Relaxed crystal structures

Sn2TeI2 (R-3m), relaxed in r2SCAN+rVV10:
{"group": "R-3m", "cell": {"a": 4.474, "c": 32.079}, "sites": [["Sn", "6c", 0, 0, 0.3907], ["Te", "3a", 0, 0, 0], ["I", "6c", 0, 0, 0.2178]]}

SnSb2Te4 (R-3m), relaxed in r2SCAN+rVV10:
{"group": "R-3m", "cell": {"a": 4.337, "c": 41.914}, "sites": [["Sn", "3a", 0, 0, 0], ["Sb", "6c", 0, 0, 0.4254], ["Te", "6c", 0, 0, 0.1317], ["Te", "6c", 0, 0, 0.2884]]}

SnGe3Te4 (R3m), relaxed in r2SCAN+rVV10:
{"group": "R3m", "cell": {"a": 8.494, "c": 11.065}, "sites": [["Sn", "3a", 0, 0, 0], ["Ge", "9b", 0.5, 0.5, -0.0178], ["Te", "3a", 0, 0, 0.5197], ["Te", "9b", 0.5028, 0.4972, 0.5186]]}

SbTeI (C2/m), relaxed in r2SCAN+rVV10:
{"group": "C2/m", "cell": {"a": 13.865, "b": 4.25, "c": 9.354, "beta": 129.02}, "sites": [["Sb", "4i", 0.3678, 0, 0.2447], ["Te", "4i", 0.3239, 0, 0.9046], ["I", "4i", 0.9193, 0, 0.6359]]}

SbTeI (P3m1), relaxed in r2SCAN+rVV10:
{"group": "P3m1", "cell": {"a": 4.26, "c": 6.944}, "sites": [["Sb", "1a", 0, 0, 0], ["Te", "1c", "2/3", "1/3", 0.7594], ["I", "1b", "1/3", "2/3", 0.2987]]}

SbTeI (P3m1), relaxed in rev-vdW-DF2:
{"group": "P3m1", "cell": {"a": 4.281, "c": 6.85}, "sites": [["Sb", "1a", 0, 0, 0], ["Te", "1c", "2/3", "1/3", 0.7533], ["I", "1b", "1/3", "2/3", 0.3056]]}

AsTeI (P3m1), relaxed in r2SCAN+rVV10:
{"group": "P3m1", "cell": {"a": 4.042, "c": 6.761}, "sites": [["As", "1a", 0, 0, 0], ["Te", "1c", "2/3", "1/3", 0.7724], ["I", "1b", "1/3", "2/3", 0.2892]]}

AsTeI (R3m), relaxed in r2SCAN+rVV10:
{"group": "R3m", "cell": {"a": 4.033, "c": 20.567}, "sites": [["As", "3a", 0, 0, 0], ["Te", "3a", 0, 0, 0.2581], ["I", "3a", 0, 0, 0.7616]]}

SnSb2Te3I2 (R-3m), relaxed in r2SCAN+rVV10:
{"group": "R-3m", "cell": {"a": 4.321, "c": 53.092}, "sites": [["Te", "3a", 0, 0, 0], ["Sn", "3b", 0, 0, 0.5], ["Sb", "6c", 0, 0, 0.3703], ["Te", "6c", 0, 0, 0.2648], ["I", "6c", 0, 0, 0.13]]}

SnAs2Te3I2 (R-3m), relaxed in r2SCAN+rVV10:
{"group": "R-3m", "cell": {"a": 4.14, "c": 52.274}, "sites": [["Te", "3a", 0, 0, 0], ["Sn", "3b", 0, 0, 0.5], ["As", "6c", 0, 0, 0.3679], ["Te", "6c", 0, 0, 0.2691], ["I", "6c", 0, 0, 0.1276]]}

Rb2SnI6 (Fm-3m), relaxed in r2SCAN+rVV10:
{"group": "Fm-3m", "cell": {"a": 11.507}, "sites": [["Sn", "4a", 0, 0, 0], ["Rb", "8c", 0.25, 0.25, 0.25], ["I", "24e", 0.2488, 0, 0]]}

AsTeI (P-3m1), relaxed in r2SCAN+rVV10:
{"group": "P-3m1", "cell": {"a": 4.047, "c": 13.58}, "sites": [["As", "2c", 0, 0, 0.2346], ["Te", "2d", "1/3", "2/3", 0.1206], ["I", "2d", "2/3", "1/3", 0.3754]]}
